Relaxed point defects in FMgSrP (P4/nmm)

Each is one defect in a periodic cell, named by the atoms that it adds and removes. Nearby atoms may have rearranged, and its site needn't be the most stable one. Unless it was free, the lattice is the bulk crystal's, which may come from another functional.

Sr in place of one F atom (F15Mg16P16Sr17, charge +2, atomic moments summing to 0.2 μB), loosely relaxed in r2SCAN:
64
Lattice="-8.3705 -8.3705 0 8.3705 -8.3705 0 0 -8.3705 9.0465" pbc="T T T"
F -0.713 -15.696 0.027
F -1.019 -11.564 0.004
F -3.094 -9.516 0.01
F 1.087 -9.411 0.001
F 3.178 -7.324 0.044
F 1.087 -5.236 0
F -3.095 -5.132 0.009
F -1.019 -3.084 0.004
F 3.211 -11.363 0.052
F 3.212 -3.285 0.052
Sr 1.083 -11.5 1.333
Sr -3.136 -7.324 1.262
Sr 1.059 -7.323 1.349
Sr 1.083 -3.148 1.333
Sr -3.077 -11.585 1.403
Sr 5.294 -11.433 1.403
Sr 5.263 -7.324 1.393
Sr 0.821 -15.695 2.129
P -1.088 -9.474 2.935
P -1.089 -5.175 2.934
P -5.21 -13.593 3.013
P 3.058 -13.636 3.017
P -5.313 -9.383 3.017
P 3.16 -9.424 3.013
P -1.089 -17.746 3.14
P -1.088 -13.643 3.14
Mg -1.147 -7.324 4.314
Mg 5.2 -13.618 4.445
Mg 1.019 -9.462 4.405
Mg -3.17 -9.4 4.445
Mg 1.018 -5.185 4.405
Mg -5.257 -11.483 4.467
Mg -1.056 -11.499 4.513
Mg 3.114 -11.535 4.466
Mg 7.313 -11.519 4.512
Mg 3.114 -7.323 4.482
Mg 1.027 -17.819 4.639
Mg 3.139 -15.695 4.569
Mg -3.187 -13.602 4.57
Mg 1.028 -13.57 4.64
Mg 5.182 -9.415 4.57
Mg -1.15 -15.694 4.747
P 0.895 -7.323 5.698
P 1.043 -19.917 6.021
P 5.248 -15.695 5.98
P 5.229 -11.574 5.981
P 1.044 -11.47 6.021
P -3.14 -11.444 5.981
P 1.035 -15.694 6.062
P -3.293 -15.694 6.153
Sr -1.124 -21.893 7.588
Sr -4.965 -18.236 7.566
Sr -4.966 -13.153 7.565
Sr -1.123 -9.497 7.589
Sr 3.177 -17.698 7.706
Sr 3.177 -13.691 7.706
Sr -0.992 -17.815 7.76
Sr -0.992 -13.574 7.761
Sr -6.784 -15.695 8.288
F 1.145 -21.878 8.882
F 1.146 -9.513 8.883
F -3.068 -22.039 9.044
F 5.303 -17.721 9.044
F -1.027 -15.694 9.027

Sr in place of one P atom (F16Mg16P15Sr17, charge +1, atomic moments summing to 0.6 μB), loosely relaxed in r2SCAN:
64
Lattice="-8.3705 -8.3705 0 8.3705 -8.3705 0 0 -8.3705 9.0465" pbc="T T T"
F -1.027 -15.692 0.009
F -3.089 -13.584 0.011
F 1.052 -13.613 0.003
F -1.065 -11.553 0.011
F 3.159 -11.554 0.013
F -5.213 -11.459 0.013
F -7.319 -9.4 0.004
F -3.185 -9.438 0.014
F 5.283 -9.429 0.011
F -5.24 -7.321 0.001
F -3.184 -5.206 0.015
F -1.065 -3.089 0.012
Sr 1.046 -11.515 1.318
Sr -3.146 -7.322 1.316
Sr 5.245 -7.321 1.321
Sr 1.046 -3.127 1.319
Sr 1.055 -15.691 1.409
Sr -3.139 -11.508 1.422
Sr 5.233 -11.505 1.423
Sr 1.044 -7.321 1.589
P -1.048 -17.8 2.978
P -5.246 -13.623 2.982
P -1.049 -13.583 2.978
P 3.148 -13.591 2.982
P -5.223 -9.422 2.982
P -1.023 -9.389 2.983
P 3.125 -9.391 2.981
P -1.023 -5.254 2.983
Mg 1.048 -17.752 4.545
Mg -5.222 -15.692 4.529
Mg -0.998 -15.692 4.534
Mg 3.097 -15.692 4.55
Mg -7.32 -13.602 4.525
Mg -3.127 -13.625 4.468
Mg 1.048 -13.631 4.545
Mg 5.227 -13.631 4.471
Mg -5.255 -11.505 4.466
Mg -1.017 -11.505 4.466
Mg 3.116 -11.509 4.466
Mg 7.353 -11.509 4.465
Mg -3.143 -9.382 4.47
Mg 1.051 -9.411 4.525
Mg 5.244 -9.387 4.467
Mg -1.045 -7.321 4.532
P -3.136 -11.505 5.944
P 5.234 -11.507 5.944
P 1.048 -19.907 6.019
P -3.151 -15.692 6.018
P 5.259 -15.692 6.023
P 1.049 -11.476 6.019
P 1.053 -7.321 6.009
Sr 1.038 -15.693 7.394
Sr -1.29 -18.028 7.62
Sr 3.382 -18.023 7.624
Sr -1.289 -13.356 7.62
Sr 3.38 -13.361 7.625
Sr -0.997 -22.019 7.689
Sr -5.276 -17.739 7.685
Sr -5.275 -13.644 7.686
Sr -0.996 -9.364 7.689
F 1.046 -17.681 8.807
F -0.947 -15.692 8.807
F 3.031 -15.692 8.799
F 1.045 -13.704 8.805

Sr in place of one P atom (F16Mg16P15Sr17, charge +3), loosely relaxed in r2SCAN:
64
Lattice="-8.3705 -8.3705 0 8.3705 -8.3705 0 0 -8.3705 9.0465" pbc="T T T"
F -3.086 -13.58 0.041
F -1.07 -11.555 0.042
F 3.166 -11.558 0.045
F -5.205 -11.456 0.046
F -3.186 -9.442 0.045
F 5.287 -9.435 0.041
F -3.184 -5.202 0.045
F -1.068 -3.088 0.041
Sr 1.05 -15.691 1.308
Sr 1.047 -11.481 1.312
Sr -3.112 -7.321 1.309
Sr 5.208 -7.322 1.311
Sr 1.047 -3.162 1.312
Sr -3.136 -11.508 1.456
Sr 5.236 -11.506 1.454
Sr 1.043 -7.322 1.635
P -1.06 -17.804 2.955
P -5.25 -13.62 3.025
P -1.061 -13.58 2.954
P 3.156 -13.583 2.953
P -5.216 -9.43 2.953
P -1.024 -9.391 3.026
P 3.12 -9.394 3.025
P -1.025 -5.25 3.026
Mg 1.047 -17.792 4.347
Mg -1.051 -15.691 4.344
Mg 3.15 -15.691 4.34
Mg 1.047 -13.59 4.347
Mg -3.129 -13.61 4.485
Mg 5.225 -13.612 4.487
Mg -5.241 -11.5 4.484
Mg -1.032 -11.512 4.484
Mg 3.129 -11.513 4.483
Mg 7.339 -11.5 4.486
Mg -3.146 -9.4 4.486
Mg 5.241 -9.401 4.485
Mg -5.207 -15.692 4.558
Mg -7.322 -13.578 4.556
Mg 1.048 -9.434 4.557
Mg -1.069 -7.321 4.561
P 1.051 -19.759 6.02
P -3.018 -15.691 6.015
P 5.111 -15.692 6.015
P 1.049 -11.622 6.02
P -3.136 -11.506 5.968
P 5.233 -11.506 5.967
P 1.047 -7.32 6.038
Sr 1.059 -15.695 7.415
Sr -1.01 -22.002 7.716
Sr -1.316 -18.052 7.665
Sr 3.414 -18.059 7.67
Sr -5.262 -17.753 7.715
Sr -5.261 -13.632 7.716
Sr -1.312 -13.333 7.666
Sr 3.411 -13.324 7.669
Sr -1.008 -9.382 7.716
F 1.05 -17.651 8.785
F -0.904 -15.693 8.78
F 3.007 -15.693 8.785
F 1.051 -13.735 8.78
F 1.049 -21.954 9.036
F -5.212 -15.692 9.035
F 7.312 -15.691 9.039
F 1.049 -9.43 9.038

Sr in place of one P atom (F16Mg16P15Sr17, charge +5), loosely relaxed in r2SCAN:
64
Lattice="-8.3705 -8.3705 0 8.3705 -8.3705 0 0 -8.3705 9.0465" pbc="T T T"
F 1.047 -13.569 0.012
F -5.199 -7.324 0.009
F 7.293 -7.324 0.014
F 1.046 -1.08 0.012
F -3.078 -13.577 0.08
F -1.074 -11.57 0.079
F 3.165 -11.572 0.083
F -5.205 -11.447 0.083
F -3.2 -9.445 0.08
F 5.293 -9.442 0.08
F -3.2 -5.204 0.08
F -1.074 -3.078 0.079
Sr 1.048 -15.694 1.273
Sr 1.045 -11.438 1.29
Sr -3.071 -7.325 1.289
Sr 5.162 -7.324 1.291
Sr 1.045 -3.211 1.288
Sr -3.137 -11.51 1.466
Sr 5.233 -11.51 1.465
Sr 1.044 -7.324 1.628
P -1.059 -17.796 2.988
P -5.246 -13.612 3.049
P -1.06 -13.595 2.988
P 3.153 -13.601 2.987
P -5.218 -9.42 2.988
P -1.033 -9.407 3.049
P 3.125 -9.408 3.048
P -1.033 -5.242 3.05
Mg 1.047 -17.972 4.24
Mg -1.235 -15.695 4.239
Mg 3.326 -15.695 4.245
Mg 1.047 -13.416 4.239
Mg -3.151 -13.592 4.539
Mg 5.243 -13.592 4.542
Mg -5.22 -11.521 4.536
Mg -1.056 -11.5 4.538
Mg 3.151 -11.5 4.535
Mg 7.314 -11.52 4.539
Mg -3.127 -9.427 4.542
Mg 5.219 -9.427 4.539
Mg -5.219 -15.695 4.56
Mg -7.325 -13.58 4.576
Mg 1.047 -9.439 4.576
Mg -1.06 -7.324 4.561
P 1.048 -19.713 6.041
P -2.976 -15.695 6.04
P 5.068 -15.695 6.046
P 1.049 -11.674 6.041
P -3.139 -11.511 6.013
P 5.231 -11.509 6.013
P 1.046 -7.324 6.06
Sr 1.051 -15.695 7.368
Sr -1.012 -22.009 7.748
Sr -1.329 -18.068 7.718
Sr 3.423 -18.073 7.721
Sr -5.266 -17.753 7.747
Sr -5.265 -13.637 7.747
Sr -1.327 -13.323 7.72
Sr 3.42 -13.318 7.722
Sr -1.011 -9.381 7.748
F 1.048 -17.624 8.757
F -0.883 -15.696 8.756
F 2.975 -15.695 8.759
F 1.049 -13.767 8.758

Sr in place of one P atom (F16Mg16P15Sr17, charge -1, atomic moments summing to 0.5 μB), loosely relaxed in r2SCAN:
64
Lattice="-8.3705 -8.3705 0 8.3705 -8.3705 0 0 -8.3705 9.0465" pbc="T T T"
F -1.016 -15.692 0.033
F -3.09 -13.595 0.014
F 1.052 -13.615 0.022
F 3.149 -11.552 0.008
F -5.232 -11.466 0.011
F -1.064 -11.546 0.007
F -7.318 -9.393 0.026
F -3.202 -9.428 0.017
F 5.289 -9.428 0.014
F -5.257 -7.322 0.025
F -3.192 -5.223 0.014
F -1.052 -3.103 0.008
Sr 1.041 -11.522 1.339
Sr -3.147 -11.512 1.42
Sr 5.23 -11.511 1.419
Sr -3.184 -7.324 1.363
Sr 5.27 -7.325 1.359
Sr 1.041 -3.104 1.356
Sr 1.052 -15.687 1.504
Sr 1.039 -7.322 1.584
P -1.08 -17.831 2.96
P -5.257 -13.621 2.984
P -1.081 -13.559 2.961
P 3.176 -13.578 2.981
P -5.194 -9.447 2.978
P -1.014 -9.389 2.989
P 3.115 -9.396 2.984
P -1.013 -5.255 2.99
Mg -1.01 -19.862 4.477
Mg -7.318 -13.609 4.546
Mg -3.129 -13.631 4.477
Mg 5.233 -13.64 4.485
Mg -5.262 -11.486 4.478
Mg -1.007 -11.526 4.471
Mg 3.105 -11.534 4.473
Mg -3.135 -9.378 4.482
Mg 1.052 -9.408 4.542
Mg 5.239 -9.387 4.474
Mg -1.015 -7.323 4.541
Mg 3.126 -7.323 4.53
Mg 1.043 -17.656 4.591
Mg -0.979 -15.695 4.602
Mg 3.076 -15.699 4.643
Mg 1.041 -13.736 4.595
P 1.049 -19.922 6.022
P -3.221 -15.697 6.025
P 5.341 -15.695 6.04
P -3.135 -11.507 5.964
P 1.05 -11.465 6.02
P 5.231 -11.51 5.964
P 1.06 -7.324 6.036
Sr 1.018 -15.71 7.395
Sr -1.295 -18.002 7.621
Sr 3.377 -17.989 7.627
Sr -1.277 -13.389 7.622
Sr 3.359 -13.403 7.632
Sr -0.99 -22.031 7.69
Sr -5.294 -17.732 7.68
Sr -5.289 -13.657 7.679
Sr -0.985 -9.357 7.69
F 3.045 -15.701 8.841
F 1.039 -17.696 8.868
F -0.973 -15.699 8.853
F 1.041 -13.719 8.854

Sr in place of one P atom (F16Mg16P15Sr17, charge +2, atomic moments summing to 0.3 μB), loosely relaxed in r2SCAN:
64
Lattice="-8.3705 -8.3705 0 8.3705 -8.3705 0 0 -8.3705 9.0465" pbc="T T T"
F -1.034 -15.692 0.003
F -3.079 -13.582 0.034
F -5.21 -11.472 0.018
F -1.071 -11.544 0.018
F 3.162 -11.541 0.018
F -3.199 -9.439 0.036
F 5.293 -9.433 0.034
F -3.197 -5.205 0.036
F -1.07 -3.099 0.018
Sr 1.046 -11.484 1.3
Sr -3.143 -7.321 1.326
Sr 5.241 -7.322 1.328
Sr 1.046 -3.159 1.301
Sr 1.056 -15.691 1.357
Sr -3.14 -11.509 1.436
Sr 5.232 -11.504 1.437
Sr 1.045 -7.322 1.609
P -1.07 -17.785 2.968
P -5.26 -13.608 3.003
P -1.071 -13.599 2.967
P 3.169 -13.608 2.976
P -5.202 -9.406 2.976
P -1.007 -9.402 3.002
P 3.11 -9.406 3.002
P -1.007 -5.239 3.002
Mg 1.047 -17.729 4.4
Mg 1.047 -13.654 4.399
Mg -5.237 -15.692 4.537
Mg -1.067 -15.691 4.484
Mg 3.168 -15.692 4.507
Mg -3.153 -13.619 4.481
Mg 5.257 -13.625 4.482
Mg -5.246 -11.477 4.472
Mg -1.024 -11.531 4.47
Mg 3.124 -11.537 4.472
Mg 7.346 -11.481 4.47
Mg -3.114 -9.387 4.481
Mg 5.217 -9.393 4.48
Mg -1.027 -7.321 4.54
Mg -7.318 -13.566 4.55
Mg 1.052 -9.446 4.551
P 1.049 -19.765 6.016
P -3.154 -15.692 6.025
P 5.27 -15.692 6.03
P 1.048 -11.618 6.015
P -3.135 -11.504 5.954
P 5.235 -11.507 5.953
P 1.055 -7.321 6.028
Sr 1.034 -15.694 7.397
Sr -1.327 -18.02 7.642
Sr 3.417 -18.011 7.643
Sr -1.325 -13.364 7.643
Sr 3.416 -13.373 7.644
Sr -1.004 -22.014 7.703
Sr -5.269 -17.746 7.699
Sr -5.268 -13.637 7.699
Sr -1.004 -9.371 7.703
F 1.043 -17.648 8.796
F -0.951 -15.693 8.795
F 3.03 -15.692 8.787
F 1.043 -13.738 8.794
F 1.052 -21.961 9.042
F -5.233 -15.692 9.041
F 1.052 -9.422 9.043

Sr in place of one P atom (F16Mg16P15Sr17, charge +4, atomic moments summing to 0.3 μB), loosely relaxed in r2SCAN:
64
Lattice="-8.3705 -8.3705 0 8.3705 -8.3705 0 0 -8.3705 9.0465" pbc="T T T"
F 1.047 -13.576 0.006
F -5.205 -7.324 0.004
F 7.299 -7.324 0.008
F 1.047 -1.073 0.006
F -3.081 -13.578 0.072
F -1.072 -11.565 0.071
F 3.164 -11.567 0.074
F -5.206 -11.451 0.075
F -3.194 -9.445 0.072
F 5.289 -9.441 0.071
F -3.194 -5.204 0.073
F -1.073 -3.084 0.071
Sr 1.048 -15.695 1.287
Sr 1.046 -11.462 1.31
Sr -3.091 -7.324 1.308
Sr 5.183 -7.324 1.309
Sr 1.045 -3.187 1.309
Sr -3.137 -11.51 1.47
Sr 5.233 -11.509 1.47
Sr 1.041 -7.325 1.642
P -1.057 -17.8 2.976
P -5.248 -13.618 3.046
P -1.058 -13.591 2.977
P 3.15 -13.594 2.975
P -5.221 -9.427 2.975
P -1.032 -9.402 3.046
P 3.124 -9.403 3.046
P -1.032 -5.247 3.047
Mg 1.046 -17.893 4.293
Mg -1.151 -15.696 4.291
Mg 3.246 -15.695 4.289
Mg 1.046 -13.497 4.293
Mg -3.141 -13.603 4.519
Mg 5.231 -13.604 4.521
Mg -5.232 -11.512 4.517
Mg -1.046 -11.508 4.518
Mg 3.139 -11.508 4.517
Mg 7.325 -11.511 4.519
Mg -3.139 -9.416 4.521
Mg 5.23 -9.416 4.519
Mg -5.211 -15.695 4.568
Mg -7.325 -13.582 4.57
Mg 1.046 -9.438 4.57
Mg -1.068 -7.324 4.57
P 1.048 -19.737 6.04
P -2.993 -15.694 6.037
P 5.084 -15.695 6.04
P 1.047 -11.652 6.04
P -3.139 -11.51 5.998
P 5.231 -11.509 5.998
P 1.046 -7.324 6.056
Sr 1.055 -15.695 7.399
Sr -1.012 -22.006 7.741
Sr -1.324 -18.063 7.704
Sr 3.417 -18.068 7.708
Sr -5.264 -17.755 7.74
Sr -5.264 -13.635 7.74
Sr -1.323 -13.327 7.705
Sr 3.417 -13.321 7.71
Sr -1.012 -9.384 7.741
F 1.048 -17.638 8.775
F -0.894 -15.695 8.775
F 2.989 -15.694 8.782
F 1.048 -13.752 8.775

Sr in place of one P atom (F16Mg16P15Sr17, charge -2, atomic moments summing to 0.2 μB), loosely relaxed in r2SCAN:
64
Lattice="-8.3705 -8.3705 0 8.3705 -8.3705 0 0 -8.3705 9.0465" pbc="T T T"
F -1.017 -15.692 0.034
F -3.087 -13.607 0.009
F 1.053 -13.62 0.013
F -1.06 -11.56 0.007
F 3.148 -11.568 0.013
F -5.238 -11.449 0.021
F -7.32 -9.38 0.035
F -3.204 -9.426 0.017
F 5.297 -9.428 0.016
F -5.257 -7.32 0.03
F -3.195 -5.229 0.02
F -1.046 -3.09 0.023
Sr -3.142 -11.52 1.419
Sr 1.042 -11.534 1.354
Sr 5.227 -11.517 1.424
Sr -3.181 -7.328 1.363
Sr 5.27 -7.329 1.365
Sr 1.042 -3.094 1.372
Sr 1.051 -15.675 1.524
Sr 1.036 -7.326 1.567
P -1.082 -17.834 2.948
P -1.06 -13.571 2.947
P -5.235 -13.616 2.98
P 3.159 -13.575 2.957
P -5.193 -9.456 2.962
P -1.024 -9.396 2.985
P 3.122 -9.401 2.973
P -1.038 -5.249 2.986
Mg -3.095 -13.628 4.479
Mg 5.198 -13.633 4.486
Mg -5.245 -11.493 4.467
Mg -1.002 -11.524 4.472
Mg 3.102 -11.524 4.473
Mg 7.343 -11.496 4.468
Mg -3.147 -9.386 4.474
Mg 1.053 -9.362 4.523
Mg 5.246 -9.392 4.47
Mg -1.014 -7.318 4.526
Mg 3.115 -7.319 4.517
Mg 1.05 -5.255 4.515
Mg 1.042 -17.689 4.61
Mg -0.926 -15.686 4.642
Mg 3.02 -15.679 4.655
Mg 1.044 -13.699 4.698
P 1.05 -19.947 6.003
P -3.22 -15.699 6.008
P 5.32 -15.701 6.019
P -3.13 -11.509 5.971
P 5.225 -11.513 5.973
P 1.05 -11.384 6.021
P 1.052 -7.292 6.064
Sr 1.036 -15.739 7.357
Sr -1.303 -18.021 7.623
Sr 3.39 -18.016 7.63
Sr -1.262 -13.378 7.645
Sr -0.992 -22.035 7.68
Sr -5.301 -17.727 7.669
Sr -5.284 -13.66 7.672
Sr 3.341 -13.382 7.652
Sr -0.977 -9.357 7.676
F -0.969 -15.71 8.839
F 3.051 -15.712 8.834
F 1.041 -17.726 8.864
F 1.044 -13.721 8.856

Mg in place of one F atom (F15Mg17P16Sr16, charge +1), loosely relaxed in r2SCAN:
64
Lattice="-8.3705 -8.3705 0 8.3705 -8.3705 0 0 -8.3705 9.0465" pbc="T T T"
F -3.085 -13.636 0.004
F -5.201 -11.537 0.02
F 3.168 -11.481 0.019
F -3.122 -9.457 0.005
F 1.062 -9.433 0.007
F 5.285 -9.382 0.004
F -1.068 -7.323 0.011
F 3.171 -7.324 0.023
F -3.122 -5.189 0.006
F 1.062 -5.215 0.007
Sr 1.058 -11.576 1.302
Sr -3.265 -7.323 1.261
Sr 1.044 -7.324 1.335
Sr 1.058 -3.072 1.301
Sr -3.115 -11.53 1.379
Sr 5.255 -11.487 1.38
Sr 5.288 -7.324 1.356
Sr 1.017 -15.693 2.023
P -5.209 -13.598 3.002
P -1.066 -9.444 2.977
P 3.161 -9.42 3.001
P -1.065 -5.203 2.976
P -1.038 -17.772 3.072
P -1.04 -13.619 3.072
P 3.113 -13.614 3.072
P -5.258 -9.406 3.073
Mg -1.082 -7.323 4.415
Mg -3.142 -17.783 4.53
Mg -3.142 -13.606 4.53
Mg 5.234 -13.603 4.5
Mg -5.234 -11.51 4.508
Mg -1.04 -11.505 4.509
Mg 3.137 -11.508 4.506
Mg 7.329 -11.515 4.509
Mg -3.137 -9.414 4.501
Mg 1.041 -9.438 4.45
Mg 3.156 -7.324 4.492
Mg 1.041 -5.21 4.451
Mg 1.049 -17.822 4.623
Mg -1.079 -15.695 4.627
Mg 3.176 -15.695 4.609
Mg 1.049 -13.566 4.622
P 1.005 -7.323 5.86
P 1.046 -19.91 6.03
P -3.162 -15.695 6.041
P 5.273 -15.693 6.032
P -3.131 -11.495 6.004
P 1.047 -11.477 6.03
P 5.238 -11.523 6.005
P 1.054 -15.694 6.055
Sr -1.121 -21.884 7.588
Sr -5.077 -17.952 7.603
Sr -5.075 -13.438 7.602
Sr -1.121 -9.505 7.589
Sr -1.029 -17.786 7.736
Sr 3.159 -17.766 7.73
Sr -1.029 -13.602 7.736
Sr 3.159 -13.622 7.73
Mg -7.058 -15.695 8.303
F 1.026 -22.022 8.841
F 1.026 -9.369 8.841
F -0.665 -24.065 8.953
F -1.044 -19.901 9.043
F -1.045 -11.487 9.044

Mg in place of one F atom (F15Mg17P16Sr16, charge +3), loosely relaxed in r2SCAN:
64
Lattice="-8.3705 -8.3705 0 8.3705 -8.3705 0 0 -8.3705 9.0465" pbc="T T T"
F 1.305 -13.667 0.135
F 3.154 -11.816 0.125
F -5.177 -7.134 0.142
F -3.335 -5.278 0.166
Mg 3.155 -13.65 0.816
Sr 1.084 -7.391 1.283
Sr 5.248 -7.409 1.295
Sr 1.098 -3.21 1.28
Sr 0.928 -15.906 1.434
Sr -3.124 -11.732 1.418
Sr 0.908 -11.42 1.433
Sr 5.408 -11.431 1.451
Sr -2.952 -7.385 1.584
P -5.156 -9.449 2.942
P -1.016 -17.856 3.024
P -5.193 -13.678 2.982
P -0.986 -13.67 2.995
P -1.043 -9.477 2.997
P 3.17 -9.522 2.98
P -1.058 -5.295 3.007
P 3.193 -13.668 3.168
Mg -3.075 -13.689 4.448
Mg -5.189 -11.546 4.407
Mg 3.171 -7.431 4.405
Mg 1.049 -5.297 4.411
Mg 1.104 -17.852 4.468
Mg -1.013 -15.765 4.517
Mg -1.019 -11.58 4.525
Mg 7.358 -11.57 4.521
Mg -3.107 -9.489 4.527
Mg 1.067 -9.482 4.48
Mg 5.259 -9.48 4.522
Mg -1.014 -7.388 4.541
Mg 3.183 -15.797 4.568
Mg 1.051 -13.668 4.572
Mg 5.3 -13.65 4.627
Mg 3.174 -11.538 4.562
P 1.108 -19.952 5.959
P -3.133 -15.765 6.01
P 1.073 -15.785 6.018
P 5.278 -15.778 6.038
P -3.129 -11.604 5.975
P 1.066 -11.551 6.027
P 1.103 -7.377 5.965
P 5.278 -11.526 6.073
Sr -5.213 -13.674 7.054
Sr -0.858 -17.856 7.531
Sr -5.355 -17.83 7.569
Sr -0.985 -22.028 7.722
Sr 3.197 -17.901 7.702
Sr -1.081 -13.684 7.727
Sr 3.172 -13.667 7.707
Sr -1.042 -9.489 7.654
F -5.127 -19.853 9.013
F -1.082 -19.87 9.027
F 1.098 -17.87 9.008
F 5.262 -17.88 9.025
F -1.125 -15.849 9.026
F 3.165 -15.78 9.012
F 7.367 -15.755 9.018
F 1.052 -13.675 9.012
F 5.278 -13.688 9.023
F -1.027 -11.586 9.025
F 1.063 -9.467 9.009

Mg in place of one F atom (F15Mg17P16Sr16, charge +2, atomic moments summing to 0.3 μB), loosely relaxed in r2SCAN:
64
Lattice="-8.3705 -8.3705 0 8.3705 -8.3705 0 0 -8.3705 9.0465" pbc="T T T"
F -3.098 -13.617 0.004
F -5.211 -11.509 0.006
F -1.028 -11.535 0.005
F 3.158 -11.509 0.005
F -3.138 -9.417 0.009
F 1.064 -9.438 0.016
F 5.272 -9.402 0.004
F -1.038 -7.324 0.017
F 3.174 -7.324 0.018
F -3.138 -5.23 0.009
F 1.064 -5.209 0.016
F -1.029 -3.113 0.006
Sr 1.069 -11.56 1.318
Sr -3.125 -7.324 1.349
Sr 1.07 -7.324 1.334
Sr 5.277 -7.324 1.339
Sr 1.069 -3.088 1.318
Sr -3.123 -11.517 1.376
Sr 5.246 -11.501 1.376
Sr 0.996 -15.693 2.003
P -5.21 -13.593 3
P -1.056 -9.433 2.987
P 3.16 -9.426 2.999
P -1.056 -5.215 2.987
P -1.031 -17.765 3.074
P -1.032 -13.625 3.075
P 3.115 -13.625 3.053
P -5.255 -9.394 3.053
Mg -1.077 -7.324 4.449
Mg -3.14 -13.602 4.523
Mg 5.233 -13.607 4.501
Mg -5.231 -11.505 4.499
Mg -1.039 -11.506 4.508
Mg 3.14 -11.514 4.499
Mg 7.331 -11.512 4.508
Mg -3.137 -9.411 4.501
Mg 1.051 -9.448 4.454
Mg 5.231 -9.416 4.523
Mg 3.172 -7.324 4.471
Mg 1.05 -5.199 4.454
Mg 1.051 -17.818 4.624
Mg -1.08 -15.695 4.644
Mg 3.172 -15.694 4.607
Mg 1.05 -13.57 4.624
P 1.033 -7.324 5.861
P 1.052 -19.914 6.038
P 5.272 -15.694 6.035
P -3.133 -11.495 6.002
P 1.052 -11.473 6.038
P 5.237 -11.523 6.003
P -3.176 -15.694 6.055
P 1.055 -15.694 6.056
Sr -1.168 -21.837 7.574
Sr -5.065 -17.961 7.564
Sr -5.065 -13.429 7.563
Sr -1.168 -9.551 7.575
Sr -1.019 -17.78 7.742
Sr 3.147 -17.767 7.733
Sr -1.019 -13.609 7.742
Sr 3.148 -13.622 7.733
Mg -7.263 -15.695 8.227
F -0.74 -24.066 8.929
F 1.087 -22.186 8.877
F -7.284 -17.574 8.879

Mg in place of one P atom (F16Mg17P15Sr16, charge +3), loosely relaxed in r2SCAN:
64
Lattice="-8.3705 -8.3705 0 8.3705 -8.3705 0 0 -8.3705 9.0465" pbc="T T T"
F -1.04 -15.691 0.015
F -3.098 -13.601 0.036
F 1.049 -13.601 0.012
F -5.225 -11.47 0.039
F -1.05 -11.547 0.038
F 3.144 -11.543 0.041
F -7.321 -9.411 0.013
F -3.172 -9.421 0.04
F 5.272 -9.412 0.036
F -5.229 -7.322 0.011
F -3.173 -5.222 0.043
F -1.049 -3.096 0.039
Sr 1.046 -11.531 1.341
Sr -3.159 -7.322 1.338
Sr 5.262 -7.322 1.344
Sr 1.049 -3.113 1.34
Sr 1.051 -15.691 1.357
Sr -3.135 -11.509 1.409
Sr 5.235 -11.502 1.408
Sr 1.047 -7.323 1.593
P -5.245 -13.616 2.983
P 3.111 -13.628 3.05
P -1.027 -9.397 2.983
P 3.126 -9.399 2.983
P -1.028 -5.245 2.978
P -1.013 -17.757 3.052
P -1.014 -13.627 3.053
P -5.26 -9.385 3.05
Mg 1.048 -17.82 4.51
Mg -5.218 -15.693 4.532
Mg -1.081 -15.692 4.504
Mg 3.18 -15.691 4.501
Mg -7.322 -13.592 4.527
Mg -3.147 -13.611 4.497
Mg 1.049 -13.564 4.511
Mg 5.246 -13.611 4.495
Mg -5.241 -11.518 4.493
Mg -1.032 -11.495 4.495
Mg 3.133 -11.496 4.495
Mg 7.336 -11.519 4.494
Mg -3.127 -9.4 4.494
Mg 1.051 -9.421 4.528
Mg 5.224 -9.404 4.497
Mg -1.052 -7.32 4.53
P 1.048 -19.85 6.031
P -3.108 -15.693 6.026
P 5.207 -15.692 6.023
P -3.137 -11.505 5.964
P 1.05 -11.533 6.032
P 5.235 -11.508 5.97
P 1.05 -7.321 6.002
Sr -1.263 -18.005 7.64
Sr 3.358 -18.006 7.642
Mg 1.046 -15.691 7.613
Sr -1.264 -13.379 7.641
Sr 3.361 -13.378 7.64
Sr -1.005 -22.009 7.703
Sr -5.266 -17.748 7.705
Sr -5.265 -13.636 7.707
Sr -1.005 -9.375 7.705
F 1.046 -17.491 8.595
F -0.754 -15.691 8.579
F 2.845 -15.692 8.575
F 1.047 -13.892 8.596

Mg in place of one P atom (F16Mg17P15Sr16, charge -3), relaxed in r2SCAN:
64
Lattice="-8.3705 -8.3705 0 8.3705 -8.3705 0 0 -8.3705 9.0465" pbc="T T T"
F -1.006 -15.692 0.007
F 1.052 -13.64 0.004
F -7.318 -9.373 0.003
F -5.265 -7.321 0.008
F 1.045 -9.513 0.082
F -1.145 -7.321 0.076
F 3.228 -7.322 0.076
F 1.045 -5.129 0.082
Sr 1.048 -7.321 1.242
Sr -3.141 -11.505 1.341
Sr 5.23 -11.508 1.341
Sr 1.045 -11.577 1.384
Sr -3.2 -7.321 1.39
Sr 5.295 -7.322 1.378
Sr 1.046 -3.065 1.383
Sr 1.051 -15.692 1.507
P -1.097 -17.855 2.937
P -1.098 -13.53 2.935
P 3.204 -13.528 2.937
P -5.167 -9.485 2.936
P -5.223 -13.607 2.986
P -1.047 -9.405 2.993
P 3.146 -9.407 2.985
P -1.047 -5.238 2.993
Mg -3.118 -17.769 4.499
Mg -3.117 -13.615 4.499
Mg 5.217 -13.614 4.509
Mg -5.238 -11.507 4.496
Mg -1.03 -11.506 4.496
Mg 3.132 -11.506 4.496
Mg 7.339 -11.508 4.497
Mg -3.153 -9.399 4.509
Mg 1.05 -9.383 4.477
Mg -1.031 -7.321 4.497
Mg 3.132 -7.322 4.485
Mg 1.051 -5.26 4.478
Mg 1.052 -17.726 4.573
Mg -0.961 -15.692 4.557
Mg 3.062 -15.692 4.566
Mg 1.051 -13.656 4.573
P 1.051 -19.993 5.988
P -3.225 -15.693 5.995
P 5.324 -15.692 6.004
P -3.135 -11.508 6.008
P 5.234 -11.505 6.009
P 1.051 -11.39 5.989
P 1.053 -7.322 5.995
Mg 1.047 -15.691 6.396
Sr -1.015 -22.001 7.663
Sr -5.258 -17.751 7.658
Sr -1.075 -17.812 7.718
Sr 3.164 -17.817 7.724
Sr -5.258 -13.632 7.658
Sr -1.076 -13.572 7.717
Sr 3.163 -13.567 7.724
Sr -1.015 -9.383 7.664
F -3.1 -21.977 9.022
F -1.038 -19.908 9.021
F 3.132 -19.921 9.022
F -5.238 -19.832 9.022
F -3.173 -17.777 9.025
F 5.272 -17.778 9.022
F -3.173 -13.607 9.025
F -1.038 -11.476 9.022
